Relaxed structures: I41md NbAs(101) on Pm-3m BaSnO3(110)

5 cells of NbAs(101) on 4 of BaSnO3(110), with [15-1] along [1-12]; the film is strained by −4.5% and −4.5% in the plane and +4.1% along its normal. The learned potential PET-MAD placed the film on the substrate, for up to three pairs of terminations. DFT then relaxed up to 6 Å on each side of the interface, with the rest of the substrate held and the rest of the film rigid, and the same atoms of each slab alone.

The interface (40 As, 28 Ba, 40 Nb, 84 O and 28 Sn atoms), relaxed in r2SCAN+rVV10:
220
Lattice="8.2465 5.8312 0 -8.2465 5.8312 0 0 0 48" pbc="T T F"
O -6.184 4.471 6.736
O -2.061 4.471 6.736
O 2.063 4.471 6.736
O 6.186 4.47 6.736
Ba -4.122 5.684 7.744
Ba 0.001 5.684 7.744
Ba 4.124 5.684 7.744
Ba 0.001 11.515 7.744
O 0.001 2.621 7.888
O -4.122 8.452 7.888
O 0.001 8.452 7.888
O 4.124 8.452 7.888
Sn -2.06 2.974 7.985
Sn 2.063 2.974 7.985
Sn -2.06 8.805 7.985
Sn 2.063 8.805 7.985
O -6.185 7.136 9.183
O -2.061 7.136 9.183
O 2.062 7.136 9.183
O 6.185 7.136 9.183
O -2.065 4.23 9.556
O 2.058 4.23 9.556
O -2.065 10.061 9.556
O 2.058 10.061 9.556
O -0.001 0.017 10.815
Sn -6.185 5.826 10.819
O -4.124 5.848 10.815
Sn -2.062 5.826 10.819
O -0.001 5.848 10.815
Sn 2.061 5.826 10.819
O 4.123 5.848 10.815
Sn 6.184 5.826 10.819
Ba -0.002 2.889 10.866
Ba -4.126 8.72 10.866
Ba -0.003 8.72 10.866
Ba 4.121 8.72 10.866
O -2.062 1.458 12.288
O 2.062 1.458 12.288
O -6.185 4.373 12.288
O -2.062 4.373 12.288
O 2.062 4.373 12.288
O 6.185 4.373 12.288
O -2.062 7.289 12.288
O 2.062 7.289 12.288
Ba 0 0 13.746
O -4.123 2.916 13.746
Sn -2.062 2.916 13.746
O 0 2.916 13.746
Sn 2.062 2.916 13.746
O 4.123 2.916 13.746
Ba -4.123 5.831 13.746
Ba 0 5.831 13.746
Ba 4.123 5.831 13.746
Sn -2.062 8.747 13.746
O 0 8.747 13.746
Sn 2.062 8.747 13.746
O -2.062 1.458 15.203
O 2.062 1.458 15.203
O -6.185 4.373 15.203
O -2.062 4.373 15.203
O 2.062 4.373 15.203
O 6.185 4.373 15.203
O -2.062 7.289 15.203
O 2.062 7.289 15.203
O 0 0 16.661
Ba -4.123 2.916 16.661
Ba 0 2.916 16.661
Ba 4.123 2.916 16.661
Sn -6.185 5.831 16.661
O -4.123 5.831 16.661
Sn -2.062 5.831 16.661
O 0 5.831 16.661
Sn 2.062 5.831 16.661
O 4.123 5.831 16.661
Sn 6.185 5.831 16.661
Ba 0 8.747 16.661
O -2.062 1.458 18.119
O 2.062 1.458 18.119
O -6.185 4.373 18.119
O -2.062 4.373 18.119
O 2.062 4.373 18.119
O 6.185 4.373 18.119
O -2.062 7.289 18.119
O 2.062 7.289 18.119
Ba 0 0 19.577
O -4.123 2.916 19.577
Sn -2.062 2.916 19.577
O 0 2.916 19.577
Sn 2.062 2.916 19.577
O 4.123 2.916 19.577
Ba -4.123 5.831 19.577
Ba 0 5.831 19.577
Ba 4.123 5.831 19.577
Sn -2.062 8.747 19.577
O 0 8.747 19.577
Sn 2.062 8.747 19.577
O -2.062 1.458 21.035
O 2.062 1.458 21.035
O -6.185 4.373 21.035
O -2.062 4.373 21.035
O 2.062 4.373 21.035
O 6.185 4.373 21.035
O -2.062 7.289 21.035
O 2.062 7.289 21.035
Ba 0 2.911 22.435
Ba -4.076 2.919 22.491
Ba 4.109 2.907 22.493
Sn -6.178 5.827 22.49
Sn -2.036 5.838 22.506
Sn 2.051 5.84 22.483
O 4.1 5.81 22.517
Sn 6.181 5.812 22.472
O 0.01 5.903 22.462
Ba -0.009 8.766 22.504
O 0.003 11.61 22.48
O -4.097 5.814 22.551
O 1.991 1.428 23.917
O 6.206 7.223 23.893
O -1.887 4.395 23.961
O 1.964 4.44 23.997
O 6.18 4.41 23.995
O 2.052 7.318 23.987
O -6.199 4.48 24.064
O -2.025 7.256 24.061
O 4.114 2.93 25.213
O -4.041 3.085 25.245
Ba -3.993 5.843 25.439
Ba 8.207 5.847 25.366
Ba 4.064 5.861 25.353
Ba 0.045 5.965 25.415
Sn 2.112 8.79 25.429
Sn -1.992 2.902 25.46
Sn 2.059 2.901 25.46
Sn -2.103 8.833 25.482
O -0.043 8.967 25.486
O -1.641 4.655 26.821
O 5.713 4.607 26.945
O 1.96 4.874 27.028
O -6.603 5.164 28.096
O -3.664 5.283 28.124
As -1.594 7.862 28.139
As 1.711 7.887 28.184
As 4.964 7.889 28.239
As -0.035 2.245 28.271
As -4.924 8.067 28.277
Nb -1.819 4.214 28.649
Nb 5.188 4.086 28.737
Nb 1.68 4.151 28.714
Nb -5.003 4.045 28.94
Nb 0.127 9.801 28.958
Nb -6.625 6.593 29.651
Nb -3.319 6.615 29.689
Nb 0.038 6.685 29.734
Nb 3.312 6.706 29.765
Nb 6.619 6.713 29.761
As -0.039 4.345 30.778
As 3.337 4.349 30.778
As -1.609 10.19 30.84
As -3.283 4.33 30.893
As 1.655 10.18 30.943
As -4.959 7.057 31.649
As 0.046 1.206 31.686
As -1.663 7.026 31.661
As 1.66 7.006 31.704
As 4.972 7.012 31.708
Nb -1.627 3.017 32.348
Nb 1.653 3.07 32.324
Nb 0.006 8.832 32.347
Nb -3.287 8.876 32.325
Nb 3.313 8.834 32.354
Nb -3.299 5.686 33.127
Nb -0.002 5.671 33.115
Nb 3.313 5.662 33.119
Nb 6.626 5.676 33.128
Nb -6.577 5.69 33.158
As -3.287 3.384 34.323
As 0.012 3.384 34.323
As 3.311 3.384 34.323
As -1.637 9.215 34.323
As 1.661 9.215 34.323
As 0.013 0.235 35.109
As -4.935 6.066 35.109
As -1.637 6.066 35.109
As 1.662 6.066 35.109
As 4.961 6.066 35.109
Nb -1.637 2.067 35.791
Nb 1.662 2.067 35.791
Nb -3.286 7.899 35.791
Nb 0.012 7.899 35.791
Nb 3.311 7.899 35.791
Nb -6.585 4.703 36.574
Nb -3.287 4.703 36.574
Nb 0.012 4.703 36.574
Nb 3.311 4.703 36.574
Nb 6.609 4.703 36.574
As -3.288 2.407 37.764
As 0.01 2.407 37.764
As 3.309 2.407 37.764
As -1.639 8.239 37.764
As 1.66 8.239 37.764
As -4.935 5.074 38.584
As -1.636 5.074 38.584
As 1.663 5.074 38.584
As 4.961 5.074 38.584
As 0.013 10.905 38.584
Nb -6.585 6.937 39.269
Nb -3.287 6.937 39.269
Nb 0.012 6.937 39.269
Nb 3.311 6.937 39.269
Nb 6.609 6.937 39.269
Nb -3.283 3.641 39.966
Nb 0.016 3.641 39.966
Nb 3.314 3.641 39.966
Nb -1.634 9.472 39.966
Nb 1.665 9.472 39.966
As -0.001 1.517 41.319
As -4.949 7.348 41.319
As -1.65 7.348 41.319
As 1.649 7.348 41.319
As 4.947 7.348 41.319

The strained slab of I41md NbAs(101) alone (40 As and 40 Nb atoms), relaxed in r2SCAN+rVV10:
80
Lattice="8.2465 5.8312 0 -8.2465 5.8312 0 0 0 26.88" pbc="T T F"
As 0.05 2.171 6.909
As -4.898 8.002 6.909
As -1.599 8.002 6.908
As 1.699 8.002 6.909
As 4.998 8.003 6.909
Nb -4.898 4.023 7.607
Nb -1.599 4.023 7.607
Nb 1.699 4.023 7.607
Nb 4.998 4.022 7.608
Nb 0.05 9.854 7.608
Nb -6.547 6.658 8.354
Nb -3.249 6.658 8.354
Nb 0.05 6.658 8.354
Nb 3.349 6.658 8.354
Nb 6.647 6.658 8.354
As -3.249 4.361 9.522
As 0.05 4.361 9.522
As 3.348 4.361 9.522
As -1.6 10.193 9.522
As 1.699 10.193 9.522
As 0.05 1.189 10.331
As -4.898 7.02 10.331
As -1.599 7.02 10.331
As 1.699 7.02 10.331
As 4.998 7.02 10.331
Nb -1.599 3.022 11.002
Nb 1.699 3.022 11.002
Nb -3.249 8.853 11.002
Nb 0.05 8.853 11.002
Nb 3.349 8.853 11.002
Nb -6.547 5.679 11.796
Nb -3.249 5.679 11.796
Nb 0.05 5.679 11.796
Nb 3.349 5.679 11.796
Nb 6.647 5.679 11.796
As -3.249 3.387 12.984
As 0.05 3.387 12.984
As 3.348 3.387 12.984
As -1.6 9.218 12.984
As 1.699 9.218 12.984
As 0.05 0.238 13.77
As -4.898 6.069 13.77
As -1.599 6.069 13.77
As 1.699 6.069 13.77
As 4.998 6.069 13.77
Nb -1.599 2.071 14.452
Nb 1.699 2.071 14.452
Nb -3.249 7.902 14.452
Nb 0.05 7.902 14.452
Nb 3.349 7.902 14.452
Nb -6.548 4.706 15.235
Nb -3.249 4.706 15.235
Nb 0.05 4.706 15.235
Nb 3.348 4.706 15.235
Nb 6.647 4.706 15.235
As -3.251 2.41 16.425
As 0.048 2.41 16.425
As 3.347 2.41 16.425
As -1.601 8.242 16.425
As 1.697 8.242 16.425
As -4.897 5.077 17.245
As -1.599 5.077 17.245
As 1.7 5.077 17.245
As 4.999 5.077 17.245
As 0.051 10.908 17.245
Nb -6.548 6.94 17.93
Nb -3.249 6.94 17.93
Nb 0.049 6.94 17.93
Nb 3.348 6.94 17.93
Nb 6.647 6.94 17.93
Nb -3.245 3.644 18.627
Nb 0.053 3.644 18.627
Nb 3.352 3.644 18.627
Nb -1.596 9.475 18.627
Nb 1.702 9.475 18.627
As 0.037 1.52 19.98
As -4.911 7.351 19.98
As -1.612 7.351 19.98
As 1.686 7.351 19.98
As 4.985 7.351 19.98

The interface (40 As, 28 Ba, 40 Nb, 84 O and 28 Sn atoms), relaxed in r2SCAN+rVV10:
220
Lattice="8.2465 5.8312 0 -8.2465 5.8312 0 0 0 48" pbc="T T F"
O -6.184 4.471 7.238
O -2.061 4.471 7.238
O 2.063 4.471 7.238
O 6.186 4.47 7.238
Ba -4.122 5.684 8.246
Ba 0.001 5.684 8.246
Ba 4.124 5.684 8.246
Ba 0.001 11.515 8.246
O 0.001 2.621 8.39
O -4.122 8.452 8.39
O 0.001 8.452 8.39
O 4.124 8.452 8.39
Sn -2.06 2.974 8.487
Sn 2.063 2.974 8.487
Sn -2.06 8.805 8.487
Sn 2.063 8.805 8.487
O -6.185 7.136 9.686
O -2.061 7.136 9.686
O 2.062 7.136 9.686
O 6.185 7.136 9.686
O -2.065 4.23 10.058
O 2.058 4.23 10.058
O -2.065 10.061 10.058
O 2.058 10.061 10.058
O -0.001 0.017 11.317
Sn -6.185 5.826 11.321
O -4.124 5.848 11.317
Sn -2.062 5.826 11.321
O -0.001 5.848 11.317
Sn 2.061 5.826 11.321
O 4.123 5.848 11.317
Sn 6.184 5.826 11.321
Ba -0.002 2.889 11.368
Ba -4.126 8.72 11.368
Ba -0.003 8.72 11.368
Ba 4.121 8.72 11.368
O -2.062 1.458 12.79
O 2.062 1.458 12.79
O -6.185 4.373 12.79
O -2.062 4.373 12.79
O 2.062 4.373 12.79
O 6.185 4.373 12.79
O -2.062 7.289 12.79
O 2.062 7.289 12.79
Ba 0 0 14.248
O -4.123 2.916 14.248
Sn -2.062 2.916 14.248
O 0 2.916 14.248
Sn 2.062 2.916 14.248
O 4.123 2.916 14.248
Ba -4.123 5.831 14.248
Ba 0 5.831 14.248
Ba 4.123 5.831 14.248
Sn -2.062 8.747 14.248
O 0 8.747 14.248
Sn 2.062 8.747 14.248
O -2.062 1.458 15.706
O 2.062 1.458 15.706
O -6.185 4.373 15.706
O -2.062 4.373 15.706
O 2.062 4.373 15.706
O 6.185 4.373 15.706
O -2.062 7.289 15.706
O 2.062 7.289 15.706
O 0 0 17.164
Ba -4.123 2.916 17.164
Ba 0 2.916 17.164
Ba 4.123 2.916 17.164
Sn -6.185 5.831 17.164
O -4.123 5.831 17.164
Sn -2.062 5.831 17.164
O 0 5.831 17.164
Sn 2.062 5.831 17.164
O 4.123 5.831 17.164
Sn 6.185 5.831 17.164
Ba 0 8.747 17.164
O -2.062 1.458 18.622
O 2.062 1.458 18.622
O -6.185 4.373 18.622
O -2.062 4.373 18.622
O 2.062 4.373 18.622
O 6.185 4.373 18.622
O -2.062 7.289 18.622
O 2.062 7.289 18.622
Ba 0 0 20.079
O -4.123 2.916 20.079
Sn -2.062 2.916 20.079
O 0 2.916 20.079
Sn 2.062 2.916 20.079
O 4.123 2.916 20.079
Ba -4.123 5.831 20.079
Ba 0 5.831 20.079
Ba 4.123 5.831 20.079
Sn -2.062 8.747 20.079
O 0 8.747 20.079
Sn 2.062 8.747 20.079
O -2.062 1.458 21.537
O 2.062 1.458 21.537
O -6.185 4.373 21.537
O -2.062 4.373 21.537
O 2.062 4.373 21.537
O 6.185 4.373 21.537
O -2.062 7.289 21.537
O 2.062 7.289 21.537
O 0.005 0.013 22.99
Ba 0.007 2.913 22.971
Sn -6.175 5.828 22.982
O -4.124 5.815 22.967
Sn -2.073 5.828 22.982
O -0.005 5.845 22.99
Sn 2.064 5.826 22.991
O 4.123 5.83 22.985
Sn 6.182 5.826 22.991
Ba -4.124 8.745 23.012
Ba -0.008 8.745 22.971
Ba 4.123 8.736 22.99
O -2.07 4.357 24.439
O 2.068 10.189 24.439
O 2.073 4.386 24.46
O 6.172 4.385 24.46
O 2.072 7.194 24.54
O 6.173 7.195 24.54
O -6.115 7.258 24.492
O -2.134 7.258 24.492
O 0.006 2.881 25.657
O -0.009 8.712 25.657
O 4.122 8.698 25.702
Ba -8.144 5.82 25.785
Ba -4.125 5.813 25.825
Ba -0.105 5.82 25.784
Sn -2.051 2.901 25.925
Sn 2.037 2.968 25.946
O 4.122 3.052 25.856
Ba 4.123 5.767 25.871
Sn 2.049 8.732 25.925
Sn -2.04 8.798 25.946
O -6.018 4.508 27.241
O -2.233 4.509 27.241
O 1.589 4.559 27.295
O -1.595 10.39 27.294
As -1.008 1.758 28.324
As -5.856 7.517 28.331
As -2.399 7.518 28.331
As 0.997 7.59 28.325
As 4.117 7.641 28.468
As 0.947 4.389 29.009
As -0.957 10.221 29.009
As 4.118 4.378 29.134
As -5.825 4.453 29.057
As -2.431 4.453 29.057
Nb -7.554 6.253 29.803
Nb -4.128 6.275 29.816
Nb -0.703 6.253 29.803
Nb 2.535 6.243 29.914
Nb 5.701 6.243 29.914
Nb -0.812 3.087 30.493
Nb 0.802 8.919 30.494
Nb 2.475 3.028 30.552
Nb -4.128 3.138 30.551
Nb -2.485 8.859 30.552
As -0.841 0.839 31.809
As -5.805 6.612 31.789
As -2.452 6.612 31.789
As 0.83 6.67 31.809
As 4.118 6.694 31.844
As 0.826 3.478 32.542
As -0.836 9.309 32.543
As -2.465 3.486 32.556
As 4.118 3.471 32.558
As 2.455 9.317 32.556
Nb -4.128 5.308 33.242
Nb -7.444 5.305 33.256
Nb -0.813 5.305 33.256
Nb 2.475 5.309 33.263
Nb 5.761 5.309 33.263
Nb -0.83 2.147 34.047
Nb 2.469 2.147 34.047
Nb -2.479 7.978 34.047
Nb 0.819 7.978 34.047
Nb 4.118 7.978 34.047
As -5.778 5.709 35.24
As -2.48 5.709 35.24
As 0.819 5.709 35.24
As 4.118 5.709 35.24
As 7.416 5.709 35.24
As -2.479 2.478 36.033
As 0.82 2.478 36.033
As -4.128 8.309 36.033
As -0.83 8.309 36.033
As 2.469 8.309 36.033
Nb -4.127 4.334 36.625
Nb -0.829 4.334 36.625
Nb 2.47 4.334 36.625
Nb 5.769 4.334 36.625
Nb 0.821 10.165 36.625
Nb -0.83 1.159 37.539
Nb -5.778 6.99 37.539
Nb -2.479 6.99 37.539
Nb 0.819 6.99 37.539
Nb 4.118 6.99 37.539
As -5.777 4.632 38.554
As -2.478 4.632 38.554
As 0.82 4.632 38.554
As 4.119 4.632 38.554
As -0.829 10.463 38.554
As 0.82 1.517 39.639
As -4.128 7.348 39.639
As -0.829 7.348 39.639
As 2.47 7.348 39.639
As 5.768 7.348 39.639
Nb -4.127 3.49 40.124
Nb -0.829 3.49 40.124
Nb 2.47 3.49 40.124
Nb -2.478 9.322 40.124
Nb 0.821 9.322 40.124
Nb -5.78 5.695 40.79
Nb -2.481 5.695 40.79
Nb 0.817 5.695 40.79
Nb 4.116 5.695 40.79
Nb 7.414 5.695 40.79

The strained slab of I41md NbAs(101) alone (40 As and 40 Nb atoms), relaxed in r2SCAN+rVV10:
80
Lattice="8.2465 5.8312 0 -8.2465 5.8312 0 0 0 25.6" pbc="T T F"
As -0.84 1.974 6.555
As 2.458 1.973 6.555
As -2.49 7.804 6.555
As 0.809 7.804 6.555
As 4.109 7.804 6.555
As -5.783 4.42 7.317
As -2.484 4.419 7.317
As 0.815 4.419 7.317
As 4.114 4.419 7.317
As -0.834 10.251 7.317
Nb -7.432 6.309 8.025
Nb -4.133 6.309 8.025
Nb -0.835 6.309 8.025
Nb 2.464 6.309 8.025
Nb 5.763 6.309 8.025
Nb -4.133 3.093 8.868
Nb -0.834 3.093 8.869
Nb 2.464 3.093 8.869
Nb -2.484 8.924 8.868
Nb 0.815 8.924 8.868
As -0.835 0.795 10.014
As -5.783 6.627 10.014
As -2.484 6.627 10.013
As 0.815 6.627 10.013
As 4.113 6.627 10.013
As -2.484 3.478 10.85
As 0.815 3.478 10.85
As 4.113 3.478 10.85
As -0.835 9.31 10.85
As 2.464 9.31 10.85
Nb -7.432 5.31 11.513
Nb -4.133 5.31 11.513
Nb -0.835 5.31 11.513
Nb 2.464 5.31 11.513
Nb 5.763 5.31 11.513
Nb -0.835 2.124 12.301
Nb 2.464 2.124 12.301
Nb -2.484 7.955 12.301
Nb 0.815 7.955 12.301
Nb 4.113 7.955 12.301
As -5.783 5.686 13.495
As -2.484 5.686 13.495
As 0.814 5.686 13.495
As 4.113 5.685 13.495
As 7.412 5.686 13.495
As -2.484 2.454 14.288
As 0.815 2.454 14.288
As -4.133 8.285 14.288
As -0.834 8.285 14.288
As 2.464 8.285 14.288
Nb -4.132 4.31 14.879
Nb -0.833 4.31 14.879
Nb 2.466 4.31 14.879
Nb 5.764 4.31 14.879
Nb 0.816 10.142 14.879
Nb -0.835 1.136 15.794
Nb -5.783 6.967 15.794
Nb -2.484 6.967 15.794
Nb 0.815 6.967 15.794
Nb 4.113 6.967 15.794
As -5.782 4.608 16.809
As -2.483 4.608 16.809
As 0.816 4.608 16.809
As 4.114 4.608 16.809
As -0.834 10.439 16.809
As 0.816 1.494 17.894
As -4.132 7.325 17.894
As -0.834 7.325 17.894
As 2.465 7.325 17.894
As 5.764 7.325 17.894
Nb -4.132 3.467 18.378
Nb -0.833 3.467 18.378
Nb 2.465 3.467 18.378
Nb -2.482 9.298 18.378
Nb 0.816 9.298 18.378
Nb -5.785 5.671 19.045
Nb -2.486 5.671 19.045
Nb 0.812 5.671 19.045
Nb 4.111 5.671 19.045
Nb 7.41 5.671 19.045
